Relaxed surfaces of MgSiN2 (Pna21)

Miller indices refer to the conventional cell with roughly a = 5.2 Å, b = 6.4 Å, c = 5.0 Å. A slab's termination, or an adsorbate's site, needn't be the most stable one. Unless it was free, the lattice is the bulk crystal's, which may come from another functional.

A (100) slab with Cl added as an adsorbate (1 Cl, 16 Mg, 32 N and 16 Si atoms, net moment 1 μB), relaxed in RPBE with the first 32 atoms held:
65
Lattice="5.0653 6.544 0 -5.0653 6.544 0 0 0 23.5197" pbc="T T F"
N -0.476 5.56 5.946
N -0.476 12.104 5.946
Mg -2.507 5.686 6.013
Mg 2.558 5.686 6.013
N -0.79 2.634 6.345
N -0.79 9.178 6.345
Si -2.429 9.049 6.559
Si 2.636 9.049 6.559
N 1.726 3.909 6.751
Si -0.059 4.177 6.824
N 1.726 10.453 6.751
Si -0.059 10.721 6.824
Mg -0.069 0.756 6.865
Mg -0.069 7.3 6.865
N -3.013 7.522 7.08
N 2.052 7.522 7.08
N -0.436 4.276 8.62
N -0.436 10.82 8.62
Mg -2.586 4.13 8.799
Mg 2.479 4.13 8.799
Si -2.526 7.334 8.838
Si 2.539 7.334 8.838
N -0.785 7.151 8.927
N 4.28 7.151 8.927
N -3.323 5.927 9.469
N 1.742 5.927 9.469
Mg -0.063 2.459 9.574
Si -0.011 5.71 9.552
Mg -0.063 9.003 9.574
Si -0.011 12.254 9.552
N -2.988 8.794 9.734
N 2.078 8.794 9.734
N -0.457 5.52 11.272
N -0.457 12.072 11.286
Mg -2.593 5.734 11.441
Mg 2.466 5.729 11.427
N -0.792 2.655 11.525
Si -2.536 8.976 11.468
Si 2.528 9.002 11.463
N -0.777 9.177 11.587
N 1.75 3.88 12.058
N 1.748 10.427 12.128
Mg -0.065 0.88 12.239
Si 0.002 4.063 12.178
Si -0.001 10.614 12.197
Mg -0.056 7.338 12.306
N -2.993 7.546 12.406
N 2.1 7.565 12.415
N -0.436 4.181 13.9
N -0.528 10.871 13.921
Mg 2.444 4.089 14.071
Mg -2.576 4.08 14.187
Si -2.544 7.394 14.172
Si 2.424 7.368 14.17
N -0.815 7.036 14.255
N 4.224 7.286 14.39
Si 0.044 12.376 14.498
Si 0.052 5.641 14.748
N -3.383 5.935 14.701
N 1.732 5.894 14.701
N 1.745 8.818 14.897
N -2.763 8.855 15.041
Mg -0.431 8.943 15.014
Mg 0.234 2.504 15.101
Cl -0.443 4.844 16.755

A (100) slab with OH added as an adsorbate (1 H, 16 Mg, 32 N, 1 O and 16 Si atoms, net moment 1 μB), relaxed in RPBE with the first 32 atoms held:
66
Lattice="5.0653 6.544 0 -5.0653 6.544 0 0 0 23.5197" pbc="T T F"
N -0.476 5.56 5.946
N -0.476 12.104 5.946
Mg -2.507 5.686 6.013
Mg 2.558 5.686 6.013
N -0.79 2.634 6.345
N -0.79 9.178 6.345
Si -2.429 9.049 6.559
Si 2.636 9.049 6.559
N 1.726 3.909 6.751
Si -0.059 4.177 6.824
N 1.726 10.453 6.751
Si -0.059 10.721 6.824
Mg -0.069 0.756 6.865
Mg -0.069 7.3 6.865
N -3.013 7.522 7.08
N 2.052 7.522 7.08
N -0.436 4.276 8.62
N -0.436 10.82 8.62
Mg -2.586 4.13 8.799
Mg 2.479 4.13 8.799
Si -2.526 7.334 8.838
Si 2.539 7.334 8.838
N -0.785 7.151 8.927
N 4.28 7.151 8.927
N -3.323 5.927 9.469
N 1.742 5.927 9.469
Mg -0.063 2.459 9.574
Si -0.011 5.71 9.552
Mg -0.063 9.003 9.574
Si -0.011 12.254 9.552
N -2.988 8.794 9.734
N 2.078 8.794 9.734
N -0.46 5.526 11.283
N -0.456 12.063 11.271
Mg -2.602 5.727 11.426
Mg 2.477 5.736 11.44
Si -2.537 9.001 11.463
Si 2.528 8.977 11.471
N -0.792 9.199 11.526
N -0.778 2.631 11.588
N 1.748 3.884 12.124
N 1.749 10.425 12.064
Si -0.001 4.07 12.191
Mg -0.065 7.419 12.228
Si 0 10.61 12.184
Mg -0.057 0.787 12.311
N 2.071 7.546 12.41
N -2.967 7.564 12.416
N -0.523 4.331 13.916
N -0.437 10.734 13.9
Mg -2.618 4.105 14.078
Mg 2.495 4.087 14.178
Si -2.64 7.367 14.17
Si 2.536 7.394 14.177
N 4.26 7.04 14.255
N -0.837 7.282 14.375
Si 0.053 5.833 14.492
N -3.329 5.906 14.731
N 1.689 5.937 14.713
Si 0.044 12.178 14.801
N 1.763 2.28 14.902
Mg -0.409 2.406 14.975
N 2.302 8.861 15.042
Mg 0.239 9.041 15.023
O -0.384 11.538 16.34
H 0.015 11.997 17.094

A (100) slab (16 Mg, 32 N and 16 Si atoms), relaxed in RPBE with the first 32 atoms held:
64
Lattice="5.0653 6.544 0 -5.0653 6.544 0 0 0 23.5197" pbc="T T F"
N -0.476 5.56 5.946
N -0.476 12.104 5.946
Mg -2.507 5.686 6.013
Mg 2.558 5.686 6.013
N -0.79 2.634 6.345
N -0.79 9.178 6.345
Si -2.429 9.049 6.559
Si 2.636 9.049 6.559
N 1.726 3.909 6.751
Si -0.059 4.177 6.824
N 1.726 10.453 6.751
Si -0.059 10.721 6.824
Mg -0.069 0.756 6.865
Mg -0.069 7.3 6.865
N -3.013 7.522 7.08
N 2.052 7.522 7.08
N -0.436 4.276 8.62
N -0.436 10.82 8.62
Mg -2.586 4.13 8.799
Mg 2.479 4.13 8.799
Si -2.526 7.334 8.838
Si 2.539 7.334 8.838
N -0.785 7.151 8.927
N 4.28 7.151 8.927
N -3.323 5.927 9.469
N 1.742 5.927 9.469
Mg -0.063 2.459 9.574
Si -0.011 5.71 9.552
Mg -0.063 9.003 9.574
Si -0.011 12.254 9.552
N -2.988 8.794 9.734
N 2.078 8.794 9.734
N -0.455 5.521 11.284
N -0.455 12.066 11.286
Mg -2.596 5.73 11.446
Mg 2.469 5.731 11.446
Si -2.543 8.982 11.467
Si 2.52 8.981 11.466
N -0.79 9.199 11.548
N -0.791 2.654 11.552
N 1.748 3.879 12.093
N 1.747 10.421 12.091
Mg -0.048 0.857 12.221
Si 0.007 4.062 12.18
Mg -0.058 7.4 12.219
Si 0.006 10.605 12.18
N -2.964 7.548 12.401
N 2.091 7.548 12.399
N -0.483 4.255 13.936
N -0.479 10.786 13.941
Mg -2.597 4.03 14.148
Mg 2.459 4.022 14.159
Si 2.479 7.443 14.188
Si -2.597 7.452 14.198
N -0.808 7.187 14.275
N 4.259 7.17 14.26
Si 0.101 5.779 14.461
Si 0.106 12.314 14.461
N -3.321 5.903 14.676
N 1.74 5.905 14.673
Mg 0.001 2.41 15.008
Mg 0.049 8.955 15.003
N -3.034 8.829 15.073
N 2.081 8.83 15.072
